Relaxed structures from a DFT study of randomly placed interstitial O atoms in Ta (Im-3m); 3.0 per 100 lattice sites

They can include metastable forms, forms that only their symmetry keeps from distorting, and reference structures, such as a clean host or a free molecule. Many lattices were held, and may come from another functional. Learned potentials proposed many of the starting structures, and made any amorphous part.

A periodic cell (6 O and 200 Ta atoms), relaxed in PBEsol with the lattice free:
206
Lattice="-3.3028 -6.5545 -13.1349 3.2889 -13.0925 6.5626 -14.843 -1.6462 4.9244" pbc="T T T"
Ta -3.324 -6.571 -13.116
Ta -4.955 -8.219 -11.48
Ta -3.294 -9.802 -9.861
Ta -6.61 -6.578 -9.85
Ta -3.299 -6.536 -9.861
Ta -6.592 -9.851 -9.834
Ta -4.919 -4.94 -8.266
Ta -1.707 -14.703 -8.233
Ta -8.245 -11.501 -8.172
Ta -4.884 -11.405 -8.244
Ta -1.643 -11.415 -8.226
Ta -14.833 -8.162 -8.213
Ta -11.503 -8.17 -8.212
Ta -8.225 -8.216 -8.198
Ta -4.946 -8.174 -8.206
Ta -1.662 -8.138 -8.204
Ta -3.334 -16.371 -6.559
Ta -0.376 -16.386 -6.573
Ta -10.26 -13.102 -6.583
O -8.245 -13.091 -6.581
Ta -6.225 -13.072 -6.573
Ta -3.259 -13.049 -6.581
Ta -13.258 -12.723 -6.571
Ta -16.519 -9.778 -6.569
Ta -9.885 -9.801 -6.573
Ta -6.566 -9.806 -6.558
Ta -3.285 -9.773 -6.566
Ta -13.219 -9.745 -6.575
Ta -6.597 -6.551 -6.575
Ta -9.849 -6.538 -6.554
Ta -3.3 -6.526 -6.566
Ta -6.541 -16.331 -6.547
Ta -13.112 -6.557 -6.529
Ta -8.274 -14.692 -4.98
Ta -8.235 -11.477 -4.974
Ta -1.707 -18.061 -4.912
Ta -8.211 -17.979 -4.944
Ta -4.963 -18.027 -4.928
Ta -11.647 -14.778 -4.947
Ta -14.844 -14.731 -4.942
Ta -4.911 -14.728 -4.902
Ta -1.676 -14.682 -4.914
Ta -14.909 -11.366 -4.899
Ta -11.567 -11.359 -4.89
Ta -4.879 -11.39 -4.898
Ta -1.635 -11.416 -4.934
Ta -8.233 -8.177 -4.922
Ta -1.655 -8.153 -4.931
Ta -14.846 -8.134 -4.923
Ta -11.513 -8.137 -4.924
Ta -4.944 -8.149 -4.914
Ta -8.2 -4.872 -4.904
Ta -4.99 -4.888 -4.919
Ta -1.677 -4.91 -4.92
Ta -9.845 -16.342 -3.361
Ta -9.821 -19.674 -3.342
Ta -6.58 -19.652 -3.288
Ta -3.32 -16.371 -3.325
Ta -0.008 -16.362 -3.317
Ta -6.607 -16.343 -3.309
Ta -13.226 -13.091 -3.315
Ta -9.908 -13.091 -3.333
Ta -6.577 -13.061 -3.306
Ta 0.008 -13.092 -3.315
Ta -3.287 -13.049 -3.29
Ta -13.209 -9.758 -3.295
Ta -9.871 -9.798 -3.308
Ta -6.592 -9.81 -3.289
Ta -3.291 -9.79 -3.274
Ta -3.305 -6.553 -3.275
Ta -16.488 -6.538 -3.312
Ta -13.178 -6.506 -3.281
Ta -9.88 -6.534 -3.275
Ta -3.308 -3.313 -3.257
Ta -13.195 -16.436 -3.246
Ta -6.597 -6.56 -3.245
Ta -6.591 -3.303 -2.891
Ta -11.16 -18.008 -1.654
Ta -4.991 -18.027 -1.69
Ta -11.522 -14.753 -1.718
Ta -14.87 -14.733 -1.686
Ta -8.226 -14.711 -1.691
Ta -4.982 -14.673 -1.694
Ta -1.629 -14.698 -1.711
Ta -11.553 -11.455 -1.729
Ta -8.223 -11.453 -1.682
Ta -1.633 -11.459 -1.659
Ta -14.85 -11.439 -1.677
Ta -11.54 -8.154 -1.667
Ta -14.854 -8.145 -1.65
Ta -14.86 -4.906 -1.658
O -13.19 -18.029 -1.647
Ta -8.193 -17.989 -1.649
Ta -4.952 -11.437 -1.629
Ta -8.238 -8.197 -1.635
Ta -4.96 -8.202 -1.622
Ta -1.643 -8.177 -1.638
Ta -8.282 -4.964 -1.555
Ta -4.914 -4.982 -1.559
Ta -11.538 -4.898 -1.635
Ta -1.65 -4.939 -1.632
Ta -1.644 -1.689 -1.632
Ta -3.318 -16.37 -0.375
Ta -13.187 -16.411 -0.067
Ta -13.24 -13.159 -0.104
Ta -9.858 -13.133 -0.1
Ta -13.239 -9.768 -0.081
Ta -9.865 -9.803 -0.065
Ta -13.196 -19.602 -0.036
Ta -0.012 -16.376 -0.04
Ta -9.819 -16.324 0.014
Ta -6.585 -16.341 -0.013
Ta -6.597 -13.085 0.014
Ta -3.304 -13.085 -0.021
Ta -0.027 -13.123 -0.023
Ta -6.603 -9.837 0.044
Ta -3.31 -9.834 0.007
Ta -0.037 -9.847 -0.004
Ta -9.901 -6.578 0.025
Ta -3.312 -6.578 0.03
Ta 0.009 -6.56 -0.011
Ta -13.197 -6.534 -0.006
Ta -9.904 -3.28 0.022
Ta -3.288 -3.322 0.034
Ta 0.005 -3.289 -0.001
Ta -6.601 -6.602 0.062
Ta -6.592 -3.32 0.084
Ta -11.583 -11.481 1.208
Ta -11.519 -17.991 1.626
O -3.307 -16.376 1.646
Ta -11.563 -14.751 1.582
Ta -1.699 -14.798 1.625
Ta 1.604 -14.777 1.626
Ta -8.22 -14.727 1.635
Ta -14.859 -11.454 1.593
Ta -8.268 -11.477 1.625
Ta -1.663 -11.495 1.62
Ta -14.854 -8.183 1.635
Ta -11.571 -8.195 1.63
Ta -1.655 -8.187 1.627
Ta -14.848 -4.947 1.643
Ta -11.557 -4.925 1.647
Ta -1.639 -4.922 1.64
Ta -8.195 -17.986 1.651
Ta -4.922 -14.759 1.65
Ta 1.557 -11.56 1.694
Ta -4.945 -11.482 1.653
Ta -8.263 -8.226 1.687
Ta -4.974 -8.214 1.685
Ta -8.261 -4.956 1.678
Ta -4.948 -4.957 1.713
Ta -8.235 -1.66 1.658
Ta -4.925 -1.67 1.674
Ta -13.204 -16.367 3.24
Ta -13.214 -13.106 3.242
Ta -10.021 -13.141 3.208
O -11.621 -11.5 3.217
Ta -3.272 -9.797 3.246
Ta -9.897 -16.354 3.264
Ta -6.596 -16.352 3.309
Ta -0.023 -13.159 3.272
Ta -6.612 -13.088 3.311
Ta -3.253 -13.147 3.273
Ta -13.197 -9.886 3.262
Ta -10.027 -9.894 3.256
Ta -6.635 -9.879 3.334
Ta -0.041 -9.84 3.275
Ta -13.215 -6.587 3.278
Ta -9.935 -6.561 3.284
Ta -6.636 -6.605 3.318
Ta -3.29 -6.557 3.294
Ta 0.025 -6.528 3.269
Ta -13.206 -3.273 3.286
Ta -9.906 -3.265 3.283
Ta -6.584 -3.289 3.294
Ta -11.599 -14.797 4.923
Ta -8.274 -14.76 4.919
Ta -8.602 -11.577 4.892
O -6.595 -11.481 4.944
Ta -4.585 -11.458 4.924
Ta -1.634 -11.478 4.921
Ta 1.551 -11.536 4.926
Ta -8.399 -8.258 4.948
Ta -1.598 -8.192 4.878
Ta -11.618 -4.849 4.878
Ta -8.275 -4.832 4.877
Ta -1.612 -14.753 4.996
Ta -4.963 -14.719 4.992
Ta -11.573 -8.218 4.971
Ta -4.962 -8.157 4.965
Ta -11.658 -11.581 5.24
Ta -6.59 -13.096 6.536
Ta -6.635 -9.882 6.518
Ta -9.912 -16.398 6.558
Ta -3.255 -13.131 6.619
Ta -0.008 -13.146 6.584
Ta -13.258 -9.844 6.618
O -9.991 -8.176 6.559
Ta -13.211 -6.53 6.554
Ta -9.948 -13.239 6.67
Ta -9.951 -10.176 6.693
Ta -11.584 -14.818 8.236
Ta -8.239 -14.775 8.217
Ta -8.208 -11.544 8.249
Ta -11.63 -11.563 8.302
Ta -9.897 -13.101 9.915

A periodic cell (6 O and 200 Ta atoms), relaxed in PBEsol with the lattice free:
206
Lattice="-0.0049 -6.5228 -13.1882 -13.1744 -6.5266 3.2939 -6.5936 13.0588 -6.6028" pbc="T T T"
Ta -8.234 4.884 -18.133
Ta -16.498 0.037 -16.499
Ta -3.321 0.029 -16.461
Ta -13.202 3.281 -16.497
Ta -9.896 3.262 -16.509
Ta -6.601 3.273 -16.482
Ta -6.577 6.555 -16.528
Ta -9.927 0.002 -16.441
Ta -6.594 0.002 -16.068
Ta -18.129 -1.622 -14.863
Ta -11.564 1.637 -14.852
Ta -18.115 1.68 -14.85
Ta -14.844 1.655 -14.855
Ta -11.563 4.899 -14.882
Ta -8.246 4.908 -14.918
Ta -8.28 -1.695 -14.806
Ta -14.863 -1.594 -14.849
Ta -11.623 -1.607 -14.809
Ta -8.295 1.642 -14.784
Ta -4.915 1.674 -14.772
Ta -4.839 -1.614 -14.701
Ta -9.943 3.232 -13.254
Ta -9.935 6.56 -13.287
Ta -6.567 6.566 -13.278
Ta -6.547 -6.524 -13.17
Ta -3.252 -6.535 -13.165
Ta -9.92 -3.262 -13.199
Ta -16.497 -3.226 -13.201
Ta -13.215 -3.245 -13.221
Ta -16.479 0.023 -13.21
Ta -13.203 0.019 -13.186
Ta -9.92 -0.006 -13.161
Ta -3.265 0.026 -13.161
Ta -6.571 3.239 -13.24
Ta -16.473 3.288 -13.202
Ta -13.202 3.273 -13.205
Ta -6.559 -3.268 -13.144
Ta -3.241 -3.257 -13.144
Ta -6.603 -0.002 -13.106
Ta -8.261 4.891 -11.953
Ta -14.821 -8.164 -11.574
Ta -11.493 -8.169 -11.649
Ta -11.504 -4.851 -11.641
Ta -8.239 -4.898 -11.563
Ta -14.848 -4.839 -11.596
Ta -18.111 -1.612 -11.569
Ta -14.82 -1.618 -11.55
Ta -18.104 1.647 -11.564
Ta -11.544 4.89 -11.576
Ta -4.955 4.895 -11.606
Ta -8.245 8.159 -11.601
Ta -4.94 -8.157 -11.533
Ta -8.234 -8.148 -11.546
Ta -4.934 -4.898 -11.524
Ta -1.627 -4.855 -11.544
Ta -11.546 -1.621 -11.538
Ta -8.264 -1.636 -11.522
Ta -4.914 -1.634 -11.505
Ta -14.82 1.65 -11.545
Ta -11.548 1.624 -11.536
Ta -8.268 1.627 -11.543
Ta -4.941 1.64 -11.526
Ta -14.817 4.901 -11.547
Ta -13.146 -6.501 -10.266
Ta -6.659 6.482 -9.961
Ta -13.166 -13.036 -9.888
Ta -13.142 -9.773 -9.915
Ta -9.896 -9.768 -9.902
Ta -9.893 -6.508 -9.927
Ta -6.612 -6.524 -9.892
Ta -3.299 -6.516 -9.925
Ta -9.895 -3.259 -9.898
Ta -6.608 -3.267 -9.894
Ta -3.282 -3.252 -9.895
Ta -16.465 -3.246 -9.888
Ta -13.16 -3.249 -9.912
Ta -16.458 0.008 -9.921
Ta -13.171 -0.002 -9.881
Ta -9.904 0.009 -9.869
Ta -6.612 0.014 -9.906
Ta -3.298 -0.004 -9.871
Ta -3.349 3.248 -9.938
Ta -19.757 3.273 -9.904
Ta -16.467 3.279 -9.899
Ta -13.152 3.254 -9.9
Ta -9.867 3.276 -9.901
Ta -6.662 3.282 -9.918
O -8.268 4.875 -9.928
Ta -13.124 6.507 -9.903
Ta -9.859 6.47 -9.924
Ta -6.598 9.789 -9.93
Ta -8.275 -8.147 -8.255
Ta -8.266 -4.885 -8.251
Ta -4.953 -4.887 -8.279
Ta -1.644 -4.877 -8.282
Ta -14.826 -1.647 -8.261
Ta -8.244 -1.63 -8.253
Ta -4.96 -1.637 -8.26
Ta -18.129 1.632 -8.289
Ta -14.823 1.642 -8.271
Ta -4.982 1.609 -8.267
Ta -14.805 4.896 -8.264
Ta -4.969 4.854 -8.319
Ta -8.285 8.186 -8.29
Ta -14.759 -8.109 -8.235
Ta -11.552 -8.103 -8.245
O -13.157 -6.513 -8.24
Ta -14.773 -4.92 -8.242
Ta -11.556 -4.913 -8.232
Ta -1.674 -1.661 -8.187
Ta -11.528 -1.649 -8.217
Ta -11.536 1.627 -8.219
Ta -8.258 1.622 -8.202
Ta -18.109 4.922 -8.248
Ta -11.529 4.879 -8.231
Ta -11.502 8.139 -8.248
Ta -8.294 4.847 -7.905
Ta -6.589 6.562 -6.926
Ta -16.525 0.002 -6.663
Ta -13.158 -9.769 -6.581
Ta -9.881 -6.509 -6.579
Ta -6.594 -6.532 -6.623
Ta -13.189 -3.262 -6.587
Ta -9.861 -3.262 -6.601
Ta -6.572 -3.271 -6.621
Ta -3.294 -3.276 -6.605
Ta -13.21 -0.007 -6.624
Ta -9.87 -0.008 -6.591
Ta -6.58 -0.005 -6.603
Ta -3.319 -0.028 -6.586
Ta -6.551 3.227 -6.557
Ta -16.493 3.286 -6.637
Ta -13.203 3.258 -6.605
Ta -3.363 3.252 -6.603
Ta -16.468 6.544 -6.611
Ta -13.17 6.522 -6.587
Ta -9.872 9.787 -6.583
Ta -6.605 9.801 -6.621
Ta -9.943 3.215 -6.506
Ta -9.919 6.552 -6.546
Ta -13.156 -6.516 -6.219
Ta -18.14 1.683 -5.058
Ta -8.158 -4.938 -4.98
Ta -4.925 -4.923 -4.964
Ta -4.902 -1.653 -4.958
Ta -14.953 -1.632 -5.022
Ta -11.535 -1.634 -4.958
Ta -8.125 -1.622 -4.996
Ta -4.882 1.598 -4.96
Ta -14.929 1.666 -5.01
Ta -18.132 4.919 -4.971
Ta -14.864 4.917 -4.96
Ta -11.597 4.905 -4.953
Ta -14.836 8.179 -4.953
Ta -11.477 -8.16 -4.885
Ta -14.92 -4.897 -4.943
Ta -11.485 -4.794 -4.857
Ta -1.645 -1.65 -4.929
Ta -11.6 1.54 -4.93
Ta -1.691 1.589 -4.905
Ta -8.18 1.706 -4.901
Ta -8.209 4.898 -4.863
Ta -4.975 4.988 -4.945
O -6.592 6.543 -4.902
Ta -8.207 8.116 -4.926
Ta -11.515 8.167 -4.93
Ta -5.016 8.166 -4.933
Ta -13.184 -6.513 -3.252
Ta -9.835 -6.518 -3.282
Ta -13.548 -3.258 -3.295
Ta -9.484 -3.255 -3.293
Ta -6.502 -3.282 -3.298
Ta -3.287 -3.3 -3.311
O -11.516 -3.193 -3.287
O -11.567 -0.078 -3.313
Ta -16.573 0.029 -3.349
Ta -13.591 0.007 -3.312
Ta -9.539 0.004 -3.305
Ta -6.483 0.007 -3.287
Ta -3.264 -0.02 -3.275
Ta -16.521 3.297 -3.324
Ta -13.274 3.269 -3.313
Ta -10.228 3.255 -3.287
O -8.201 3.288 -3.255
Ta -3.248 3.269 -3.277
Ta -13.209 6.538 -3.312
Ta -6.184 3.282 -3.245
Ta -11.507 -4.827 -1.677
Ta -11.519 -1.64 -1.66
Ta -1.628 -1.645 -1.651
Ta -11.588 1.546 -1.694
Ta -8.168 1.686 -1.651
Ta -8.147 -4.94 -1.62
Ta -14.954 -1.62 -1.63
Ta -8.106 -1.606 -1.6
Ta -4.88 -1.648 -1.628
Ta -4.832 1.604 -1.581
Ta -1.598 1.626 -1.633
Ta -14.955 1.687 -1.645
Ta -13.211 0.009 -0.06
Ta -13.154 -6.521 -0.016
Ta -13.189 -3.265 -0.016
Ta -9.845 -3.262 -0.016
Ta -6.538 -3.273 0.016
Ta -9.849 0.007 -0.033
Ta -11.522 -4.886 1.622

A periodic cell (6 O and 200 Ta atoms), relaxed in PBEsol with the lattice free:
206
Lattice="0.0032 -6.5477 13.1774 -0.0076 -13.1038 -6.593 16.4361 0.006 0.0069" pbc="T T T"
Ta 3.269 -13.115 -6.563
Ta 6.534 -13.1 -6.574
Ta 11.499 -11.5 -5.353
Ta 8.21 -11.495 -4.98
Ta 1.627 -11.484 -4.933
Ta 4.918 -11.484 -4.932
Ta 14.786 -11.48 -4.943
Ta 3.284 -13.13 -3.302
Ta 6.585 -13.129 -3.298
Ta 9.884 -13.096 -3.31
Ta 13.103 -13.073 -3.289
Ta 16.396 -13.108 -3.284
O 11.491 -11.491 -3.327
Ta 6.589 -9.861 -3.313
Ta 9.874 -9.924 -3.31
Ta 13.08 -9.902 -3.305
Ta 3.307 -9.844 -3.332
Ta 16.417 -9.846 -3.302
Ta 9.862 -6.951 -3.324
Ta 6.586 -6.601 -3.303
Ta 4.918 -14.756 -1.659
Ta 1.634 -14.749 -1.665
Ta 8.211 -14.748 -1.66
Ta 1.706 -11.521 -1.719
Ta 4.962 -11.493 -1.678
Ta 1.684 -8.171 -1.744
Ta 4.967 -8.193 -1.691
Ta 1.613 -4.931 -1.667
Ta 4.961 -4.922 -1.657
Ta 8.275 -4.923 -1.691
Ta 11.493 -4.935 -1.692
Ta 11.506 -14.73 -1.621
Ta 14.781 -14.706 -1.646
Ta 8.194 -11.499 -1.633
Ta 14.759 -11.414 -1.59
Ta 8.192 -8.249 -1.626
Ta 11.523 -8.165 -1.626
Ta 14.737 -8.209 -1.627
O 13.111 -6.583 -1.645
Ta 14.707 -4.989 -1.648
Ta 11.421 -11.518 -1.302
Ta 0.354 -9.876 -0.079
Ta 3.385 -9.853 -0.077
Ta 3.35 -6.497 -0.086
Ta 3.275 -16.37 -0.01
Ta 9.856 -16.363 -0.01
Ta 0.01 -16.345 -0.021
Ta 13.162 -16.345 -0.001
Ta 0.019 -13.092 -0.008
Ta 3.31 -13.115 -0.012
Ta 6.561 -13.112 0.005
Ta 6.568 -9.834 0.004
O 14.79 -9.812 0.02
Ta 9.835 -6.553 0.026
Ta 6.587 -6.536 -0.018
Ta 16.419 -6.523 -0.039
Ta 3.282 -3.285 0.002
Ta 6.575 -3.289 0.004
Ta 9.866 -3.258 -0.019
Ta 13.146 -3.292 0.019
Ta 16.425 -3.302 0.015
Ta 0.023 -0.019 0.02
Ta 9.795 -13.152 0.076
Ta 13.149 -13.106 0.075
Ta 9.761 -9.808 0.089
Ta 12.791 -9.773 0.115
Ta 13.123 -6.551 0.383
Ta 1.738 -8.13 1.307
Ta 1.648 -14.7 1.644
Ta 4.913 -14.718 1.645
Ta 8.195 -14.739 1.647
Ta 14.81 -11.412 1.646
Ta 4.953 -8.164 1.629
Ta 1.648 -4.917 1.627
Ta 4.939 -4.907 1.636
Ta 8.224 -4.897 1.625
Ta 8.222 -1.646 1.644
Ta 11.514 -1.642 1.608
Ta 11.507 -14.745 1.661
Ta 14.809 -14.684 1.655
Ta 1.726 -11.476 1.654
Ta 4.944 -11.455 1.66
Ta 8.169 -11.462 1.696
Ta 8.172 -8.166 1.687
Ta 14.849 -8.241 1.653
Ta 11.47 -4.862 1.698
Ta 14.822 -4.898 1.714
Ta 1.628 -1.653 1.662
Ta 4.927 -1.645 1.661
Ta 14.791 -1.644 1.664
Ta 11.421 -11.481 1.755
Ta 11.399 -8.159 1.791
Ta 9.831 -16.359 3.256
Ta 0.044 -16.334 3.285
Ta 3.272 -16.334 3.295
Ta 6.521 -16.339 3.281
Ta 13.192 -16.348 3.256
Ta 0.016 -13.051 3.283
Ta 3.299 -13.057 3.3
Ta 6.559 -13.074 3.307
Ta 9.836 -13.099 3.333
Ta 13.15 -13.077 3.32
Ta 0.08 -9.776 3.298
Ta 3.286 -9.772 3.31
Ta 6.544 -9.817 3.327
Ta 13.151 -9.804 3.346
O 1.674 -8.185 3.323
Ta 0.055 -6.581 3.311
Ta 3.274 -6.569 3.298
Ta 6.555 -6.529 3.289
Ta 9.843 -6.513 3.33
Ta 3.287 -3.301 3.285
Ta 6.579 -3.28 3.282
Ta 16.43 -3.286 3.304
Ta 9.869 -3.243 3.301
Ta 13.148 -3.239 3.321
Ta 9.816 -9.814 3.372
Ta 13.169 -6.529 3.358
Ta 11.52 -18.032 4.841
Ta 4.881 -17.997 4.948
Ta 8.121 -17.962 4.946
Ta 1.647 -14.698 4.932
Ta 4.917 -14.707 4.934
Ta 8.197 -14.724 4.924
Ta 11.507 -14.743 4.902
Ta 14.812 -14.713 4.904
Ta 14.803 -11.439 4.918
Ta 4.928 -4.912 4.921
Ta 8.219 -4.9 4.932
Ta 1.671 -17.996 4.964
Ta 14.886 -17.969 4.951
Ta 1.657 -11.451 4.968
Ta 4.928 -11.443 4.964
Ta 8.197 -11.449 4.991
Ta 11.499 -11.434 4.963
Ta 4.93 -8.181 4.973
Ta 8.2 -8.17 4.954
Ta 11.502 -8.163 5.001
Ta 14.807 -8.179 4.973
Ta 1.649 -4.912 4.953
Ta 11.507 -4.88 4.978
Ta 14.806 -4.89 4.958
Ta 1.661 -8.176 5.336
Ta 9.826 -16.372 6.487
Ta 13.187 -16.37 6.495
Ta 13.146 -13.092 6.537
Ta 0.016 -16.373 6.583
Ta 3.278 -16.37 6.59
Ta 6.548 -16.383 6.575
Ta -0.001 -13.102 6.57
Ta 3.289 -13.097 6.598
Ta 6.567 -13.097 6.594
Ta 9.851 -13.115 6.569
Ta 16.418 -9.856 6.649
Ta 6.559 -9.83 6.611
Ta 9.848 -9.789 6.602
Ta 13.151 -9.809 6.584
Ta 0.002 -6.504 6.647
Ta 6.541 -6.531 6.573
Ta 9.831 -6.51 6.594
Ta 13.183 -6.519 6.593
Ta 6.552 -3.262 6.563
Ta 3.322 -9.861 6.675
Ta 3.326 -6.505 6.651
Ta 11.502 -14.842 8.121
Ta 1.637 -14.752 8.232
Ta 4.936 -14.759 8.219
Ta 8.188 -14.821 8.185
Ta 14.808 -14.79 8.19
Ta 11.43 -11.417 8.229
Ta 14.794 -11.447 8.197
Ta 8.115 -8.153 8.189
Ta 14.86 -8.219 8.231
Ta 11.532 -8.08 8.247
Ta 4.899 -4.876 8.24
Ta 8.128 -4.846 8.183
Ta 14.882 -4.845 8.207
Ta 1.634 -11.492 8.26
Ta 4.955 -11.487 8.259
Ta 8.24 -11.472 8.272
Ta 1.672 -8.203 8.303
Ta 4.913 -8.195 8.267
Ta 1.674 -4.872 8.253
Ta 11.522 -4.906 8.256
Ta 13.124 -13.138 9.509
Ta 16.408 -13.117 9.849
O 11.533 -6.488 9.846
Ta 3.3 -13.109 9.854
O 9.86 -11.483 9.863
Ta 0.005 -9.872 9.913
Ta 3.289 -9.865 9.922
Ta 6.558 -9.826 9.893
Ta 13.163 -9.812 9.863
Ta 9.839 -9.472 9.878
Ta 0.075 -6.54 9.913
Ta 3.29 -6.539 9.918
Ta 6.49 -6.52 9.886
Ta 9.501 -6.495 9.863
Ta 13.556 -6.539 9.875
Ta 11.548 -8.125 11.491
Ta 1.664 -8.214 11.555
Ta 4.908 -8.197 11.56
Ta 8.122 -8.172 11.571
Ta 14.862 -8.25 11.568
Ta 9.819 -6.582 13.102
Ta 13.214 -6.589 13.115
